Relaxed structures: amorphous Ge16.5Se70.1S13.4

A learned potential made each cell by melting and quenching, and set its density. DFT then relaxed only the atoms.

A cell of the glass (Ge13S11Se56), relaxed in r2SCAN-D3:
80
Lattice="13.6452 0 0 0 13.6452 0 0 0 13.6452" pbc="T T T"
Se 1.171 7.431 0.094
S 7.741 12.713 0.137
Ge 8.328 1.218 0.481
Se 9.615 8.906 0.525
S 0.287 0.599 0.82
Se 6.594 6.641 0.787
Se 7.319 8.858 0.993
Se 4.123 9.804 0.978
Ge 11.859 1.26 1.349
Se 4.984 13.495 1.279
Se 0.111 4.245 1.388
Se 2.209 7.146 2.212
Se 11.842 3.405 2.446
Se 12.264 11.287 2.464
Ge 10.676 9.48 2.609
Se 2.598 9.379 2.725
Se 8.466 1.683 2.842
Se 10.94 13.253 2.812
Se 3.643 0.978 2.853
Se 12.312 7.82 2.952
Ge 6.694 6.132 3.103
Se 5.494 4.087 3.312
Se 1.966 13.073 3.485
S 7.623 13.371 3.549
S 8.884 6.116 3.652
Se 9.191 9.999 4.366
Se 6.004 7.787 4.65
Se 2.309 3.507 4.68
Se 13.243 8.937 4.878
Ge 8.363 7.839 4.967
Se 6.064 3.535 5.523
S 2.436 7.037 5.538
Se 0.664 2.227 5.743
Se 8.096 13.371 5.688
Se 5.609 11.114 5.813
Se 2.364 12.828 5.772
Se 0.222 7.124 6.141
Se 12.374 12.535 6.27
Se 3.385 10.81 6.407
Ge 3.888 3.904 6.453
Se 6.011 13.323 6.701
Se 12.948 3.814 6.83
Se 9.325 5.18 7.213
Se 3.512 6.187 7.213
Se 9.224 7.531 7.182
Se 10.958 0.386 7.583
Se 13.105 10.869 7.601
S 8.906 10.701 8.022
Se 3.513 2.273 8.156
S 7.343 2.635 8.835
Se 13.187 3.056 9.051
Se 12.181 6.795 9.145
Ge 10.171 12.292 9.056
Ge 8.089 4.729 9.186
S 7.267 10.745 9.245
Se 6.129 6.07 9.386
Se 11.152 2.134 9.531
Se 1.535 8.679 9.587
Ge 5.265 2.648 9.722
Se 0.595 6.53 10.192
Se 11.894 11.113 10.2
S 8.837 13.456 10.369
Se 10.425 7.017 10.712
Se 3.476 8.781 10.84
Se 1.093 0.503 10.875
Se 5.09 0.571 10.909
Se 5.035 4.695 10.953
Se 9.551 4.873 11.109
Se 7.825 9.988 11.242
Se 2.446 12.551 11.871
Ge 8.962 11.974 12.046
Se 11.258 11.661 12.481
Se 13.473 3.921 12.711
Ge 1.122 1.914 12.81
Se 0.905 11.023 12.918
Ge 2.48 9.269 12.973
Ge 4.926 1.428 13.131
Se 10.397 1.717 13.116
S 6.831 2.684 13.291
S 3.18 2.841 13.272

A cell of the glass (Ge13S10Se55), relaxed in r2SCAN-D3:
78
Lattice="13.5324 0 0 0 13.5324 0 0 0 13.5324" pbc="T T T"
Se 9.177 8.581 0.033
Se 12.873 13.367 0.043
Se 1.888 5.219 0.202
Se 6.058 6.441 0.22
Ge 7.166 2.357 0.302
Se 0.889 9.632 0.335
Se 0.794 3.229 0.377
Se 11.919 3.715 0.364
Se 10.601 12.838 0.539
Se 6.878 8.592 0.606
Se 3.207 9.288 0.773
S 7.261 0.206 1.025
S 4.179 11.212 1.178
Se 10.545 9.012 1.849
Se 0.314 12.527 1.977
Se 7.83 3.832 2.095
Se 5.958 5.237 2.243
S 2.185 6.159 2.234
Se 11.275 6.818 2.528
Se 2.956 2.358 2.648
Se 9.917 1.544 3.19
Se 3.752 11.884 3.227
Se 0.189 0.735 3.588
Ge 2.011 4.357 3.557
Se 0.407 9.061 3.74
Se 4.926 2.037 3.98
Se 13.194 4.024 4.015
Se 7.748 8.064 4.099
Se 7.542 10.427 4.113
Ge 11.548 0.415 4.503
Se 4.304 8.305 4.541
S 10.849 11.831 4.498
Ge 12.274 7.54 4.551
Ge 5.199 10.508 4.579
Ge 9.269 2.283 5.35
Se 8.829 4.646 5.265
Se 3.055 4.943 5.572
Se 0.757 10.46 5.582
Se 7.388 0.818 5.676
Se 12.991 5.599 5.735
Se 6.188 7.531 5.729
Ge 3.839 2.732 5.955
Ge 11.991 10.756 6.08
Se 10.926 8.654 6.157
Se 11.178 1.565 6.571
Se 4.87 11.665 6.643
Se 2.093 1.236 6.651
Se 9.869 5.643 7.083
S 8.709 11.341 7.389
S 5.297 3.29 7.527
Se 2.352 8.253 7.475
Ge 6.725 1.584 7.801
S 12.166 11.674 8.104
Ge 6.618 11.438 8.238
S 8.155 6.453 8.296
S 8.428 2.806 8.566
Se 0.293 7.82 8.702
Se 3.928 7.213 8.802
Se 2.461 1.388 8.967
Ge 10.137 11.774 9.052
Se 6.103 13.474 9.392
Se 1.579 3.382 9.722
Se 6.593 9.651 9.852
Se 10.108 0.297 10.205
Se 12.907 2.56 10.244
Se 11.528 4.371 10.216
Se 4.421 8.959 10.322
Se 8.398 5.927 10.407
Ge 7.64 3.648 10.478
Se 5.319 3.142 10.705
Se 0.811 7.902 10.904
S 9.855 10.47 10.87
Se 0.641 10.218 11.652
Ge 9.523 12.401 12.004
Se 8.87 2.651 12.235
Se 11.809 5.422 12.418
Se 7.212 12.496 12.737
Se 5.075 3.187 13.048

A cell of the glass (Ge13S11Se56), relaxed in r2SCAN-D3:
80
Lattice="13.6452 0 0 0 13.6452 0 0 0 13.6452" pbc="T T T"
Se 4.39 13.414 0.075
Se 0.283 7.562 0.409
Ge 2.097 12.83 0.39
Se 6.019 5.972 0.589
Ge 1.115 2.56 0.67
S 11.49 13.362 1.076
S 8.765 1.228 1.2
Se 9.494 4.435 1.31
Se 12.188 6.29 1.354
Se 6.667 1.884 1.477
Se 2.268 10.722 1.505
S 1.395 0.709 1.875
S 1.654 4.196 2.106
Ge 7.722 5.7 2.256
Se 0.058 10.613 2.308
Se 7.298 11.672 2.695
Ge 13.313 4.834 2.897
Se 8.192 7.884 3.03
Ge 8.772 13.516 2.97
Se 10.971 12.616 3.124
Se 12.008 3.006 3.701
Se 11.713 8.535 3.702
Ge 6.609 2.457 3.777
Se 4.165 13.428 4.14
Se 4.3 2.16 4.198
Se 6.9 4.761 4.279
Se 9.953 7.243 4.495
Ge 0.519 10.783 4.645
Se 8.244 10.819 4.679
Se 8.229 1.143 4.893
S 0.067 5.8 4.883
Se 2.531 9.489 5.019
S 0.865 12.97 5.187
Se 12.074 10.154 5.518
Ge 13.041 3.831 5.695
S 2.81 13.026 5.824
Se 6.389 10.332 6.021
Se 1.306 2.518 6.201
S 2.175 7.941 6.578
Se 11.468 0.432 6.997
Se 2.647 4.3 6.99
Se 5.616 12.194 7.158
Se 11.634 4.338 7.545
Se 9.402 8.863 7.696
Se 9.457 13.121 7.78
Se 6.763 2.597 7.863
Se 3.831 7.842 7.997
Se 11.509 7.798 8.078
Se 13.403 11.233 8.476
Ge 11.608 2.207 8.602
Se 4.787 1.86 8.846
S 6.847 12.349 9.015
Se 3.379 3.721 9.122
Se 2.02 11.238 9.146
Se 8.913 5.566 9.373
Se 12.637 9.218 9.5
Se 13.59 1.593 9.747
Ge 8.077 3.367 9.731
Ge 9.169 10.061 9.752
S 6.907 10.468 9.83
Se 10.214 12.19 9.821
Se 2.921 7.765 10.249
Se 10.032 2.148 10.352
Se 7.168 6.788 10.399
Se 0.064 5.464 10.787
Se 1.649 10.676 11.38
Ge 0.227 3.173 11.473
Se 6.784 3.249 11.705
Se 4.775 8.205 11.65
Se 9.651 9.083 11.892
Se 5.369 12.022 12.114
Se 2.397 2.664 12.328
Se 0.566 12.601 12.264
Ge 7.402 5.443 12.386
Se 11.42 10.502 12.478
Se 1.42 6.122 12.616
Se 9.692 5.654 12.969
Se 4.983 9.943 13.211
Se 10.235 12.481 13.196
S 12.733 2.754 13.381

A cell of the glass (Ge13S11Se56), relaxed in r2SCAN-D3:
80
Lattice="13.6452 0 0 0 13.6452 0 0 0 13.6452" pbc="T T T"
Se 5.75 4.497 0.137
Se 10.898 12.482 0.133
Ge 4.236 8.681 0.79
Se 7.906 4.273 0.994
Se 6.531 8.129 1.047
S 2.659 7.174 1.265
Se 10.481 0.598 1.609
Se 11.01 10.682 1.651
Se 12.609 1.68 1.815
Se 11.635 3.884 1.878
Se 13.246 10.021 1.853
S 6.592 1.03 1.957
Se 7.745 11.458 2.42
Se 3.948 10.195 2.595
Se 13.214 5.301 2.821
Ge 6.246 9.661 2.846
Ge 7.249 2.97 2.862
Se 1.351 12.85 2.914
Se 4.37 5.126 2.981
Se 2.124 2.462 3.667
S 0.374 10.988 3.658
Ge 6.915 13.299 3.672
Se 9.025 8.284 3.975
Se 9.235 2.464 4.071
S 5.731 3.795 4.247
Se 9.143 5.965 4.216
Ge 0.836 0.716 4.662
Se 4.758 13.02 4.661
Se 3.251 5.98 4.84
Se 6.885 8.695 4.897
S 13.192 4.969 5.023
Se 12.222 1.047 5.244
Ge 1.681 4.218 5.201
Se 8.302 0.695 5.332
S 11.99 8.786 5.874
Se 0.509 8.985 6.386
Se 4.151 9.831 6.5
Se 9.237 5.865 6.569
S 1.508 0.012 6.712
Ge 5.227 11.953 6.706
Se 10.881 10.416 6.765
S 7.426 11.75 7.004
S 7.179 5.642 7.277
Ge 13.261 1.003 7.393
Se 6.73 3.473 7.507
Se 2.145 3.59 7.461
Se 1.031 7.076 7.623
S 10.418 3.054 8.138
Se 13.599 3.252 8.165
Se 4.52 13.342 8.515
Se 4.455 9.093 8.726
Se 10.221 9.305 8.81
Se 6.749 8.713 8.998
Ge 7.312 11.04 9.128
Se 12.121 13.423 9.083
Ge 8.395 3.124 9.151
Se 11.779 6.092 9.56
Ge 10.802 1.599 9.813
Se 1.555 7.753 9.814
Se 9.494 11.13 10.066
Se 8.526 0.991 10.189
Se 5.676 12.308 10.304
Se 1.35 11.3 10.542
Se 4.475 3.081 10.588
S 8.399 4.795 10.629
Se 2.128 13.452 10.917
Ge 13.217 7.262 11.036
Se 2.081 3.53 11.126
Ge 10.563 4.867 11.209
Se 11.655 2.798 11.697
Se 12.196 9.209 12.016
Se 10.035 8.272 12.132
Se 4.112 9.509 12.241
Se 1.8 10.085 12.477
Se 0.569 0.504 12.598
Se 5.362 2.441 12.572
Se 0.1 5.9 12.967
Se 1.784 2.445 13.141
Se 2.446 5.859 13.076
Se 10.453 6.217 13.197

A cell of the glass (Ge13S10Se55), relaxed in r2SCAN-D3:
78
Lattice="13.5324 0 0 0 13.5324 0 0 0 13.5324" pbc="T T T"
Se 11.431 12.867 0.094
S 1.688 12.722 0.329
Ge 13.455 0.57 0.562
Se 4.723 8.26 0.645
Se 3.158 2.704 0.753
Se 1.577 6.213 0.882
Ge 10.741 9.351 1.129
Se 12.937 10.25 1.103
S 11.026 7.13 1.361
Se 2.43 8.295 1.392
S 12.582 3.506 2.07
Ge 2.822 12.899 2.233
Se 4.123 1.361 2.42
Se 4.379 11.102 2.369
Se 8.037 0.692 2.722
Se 0.123 1.608 2.709
Se 10.026 10.633 2.989
Se 10.345 0.834 3.052
Se 6.445 4.172 3.246
Se 4.5 5.47 3.269
Se 7.707 7.434 3.331
Se 11.906 4.324 3.973
S 1.646 12.413 4.089
Se 7.432 12.423 4.07
Se 2.725 4.314 4.29
Ge 9.23 8.868 4.329
Ge 3.318 10.971 4.496
Se 8.039 5.228 4.687
Ge 10.653 2.401 4.802
Se 2.732 8.723 5.025
Se 11.23 7.9 5.16
Se 5.783 13.51 5.47
Se 12.257 1.121 6.05
Se 8.727 2.872 6.004
S 8.427 9.925 6.136
Se 2.158 5.412 6.288
Se 4.73 11.622 6.305
Se 0.923 9.167 6.389
Se 5.26 3.186 6.645
Se 10.087 6.53 6.688
Se 6.21 6.941 7.03
Ge 8.318 8.068 7.337
Ge 3.224 3.804 7.67
S 1.956 2.039 8.093
Ge 11.971 2.094 8.131
Se 4.932 8.463 8.211
Se 10.093 3.525 8.424
S 1.778 9.652 8.436
Se 6.164 2.236 8.606
Se 0.328 3.266 9.079
Se 0.396 11.17 9.061
Se 11.849 9.843 9.219
Se 8.666 9.024 9.478
Se 12.536 7.675 9.577
Se 11.595 0.296 9.653
Se 3.753 5.012 9.67
Se 6.361 11.465 9.808
Ge 5.869 4.059 10.088
Se 7.843 5.433 10.082
Se 11.214 4.09 10.571
Se 5.014 8.056 10.602
S 4.51 12.372 10.736
Ge 7.358 7.627 10.84
Se 7.862 12.902 10.831
Ge 11.599 1.905 11.393
Ge 12.989 7.591 11.94
Se 1.378 6.196 12.072
Se 6.113 3.07 12.223
Se 4.053 1.924 12.303
Se 0.196 2.184 12.412
Se 13.519 9.861 12.383
S 5.057 11.765 12.606
Se 9.508 9.904 12.715
S 11.161 6.643 12.9
Se 4.96 6.406 12.955
Se 10.078 1.219 13.052
Se 7.847 8.246 13.091
Se 6.883 12.915 13.053

A cell of the glass (Ge13S11Se56), relaxed in r2SCAN-D3:
80
Lattice="13.6452 0 0 0 13.6452 0 0 0 13.6452" pbc="T T T"
Se 0.872 0.012 0.148
Se 10.389 1.296 0.149
Ge 10.122 8.109 0.098
Ge 7.189 2.23 0.167
Ge 12.261 10.654 0.357
Se 1.398 3.602 0.474
Se 13.475 5.193 0.841
Ge 5.376 9.296 0.839
Se 9.024 10.016 1.018
Se 6.674 7.428 1.492
Se 10.128 6.316 1.644
Se 3.134 8.67 1.568
S 2.338 13.53 1.784
Se 3.209 4.409 1.971
Se 5.707 11.37 1.951
Se 11.529 1.374 2.171
Se 6.569 2.137 2.473
S 2.515 6.225 2.633
Se 12.459 10.584 2.753
Se 13.478 8.505 2.958
Se 13.123 4.882 3.232
Ge 11.764 6.874 3.253
Se 7.781 0.328 3.356
Se 1.277 0.608 3.579
Ge 9.812 1.508 3.831
Se 5.149 8.123 3.863
Ge 5.933 10.272 4.059
Se 9.294 3.767 4.387
Se 8.155 9.715 4.717
S 2.811 10.842 5.141
Se 5.603 4.296 5.202
Se 10.521 7.133 5.237
Se 9.347 11.604 5.341
Ge 1.529 12.663 5.356
Se 3.434 3.65 5.678
Se 11.061 0.914 5.795
Se 4.833 11.466 5.824
S 13.238 11.656 5.959
Se 4.063 1.352 6.081
Ge 10.638 3.188 6.254
Se 12.806 4.169 6.313
Se 0.515 7.6 6.726
Ge 12.135 6.392 6.798
Se 2.236 0.404 7.177
Se 6.765 4.795 7.19
Se 6.923 7.138 7.33
Se 8.586 11.443 7.673
Se 6.676 0.697 7.906
Se 13.267 12.001 8.134
Se 9.629 3.556 8.392
S 8.644 13.363 8.586
Se 1.82 3.721 8.717
Ge 0.062 8.573 8.848
Se 10.948 6.643 8.853
Se 11.381 8.975 8.935
Se 3.793 8.402 8.994
Se 1.292 10.597 9.04
Se 6.042 7.767 9.377
Se 10.941 2.094 9.682
Se 6.355 2.175 9.663
S 3.552 4.643 9.699
Se 4.771 12.328 10.161
S 0.793 2.493 10.253
Ge 2.828 6.678 10.314
Se 0.501 6.947 10.523
Se 12.519 3.366 10.876
Ge 5.542 0.615 11.292
S 9.035 7.389 11.942
Se 3.899 11.061 11.935
S 5.543 9.585 12.276
Se 3.903 1.831 12.535
S 3.37 6.632 12.485
Se 5.508 3.561 12.725
Se 0.467 11.55 12.821
Se 7.234 0.055 12.863
Se 7.259 6.456 12.951
Se 2.088 8.345 13.125
S 12.194 8.602 13.117
Se 9.255 3.341 13.44
Se 10.19 11.6 13.383
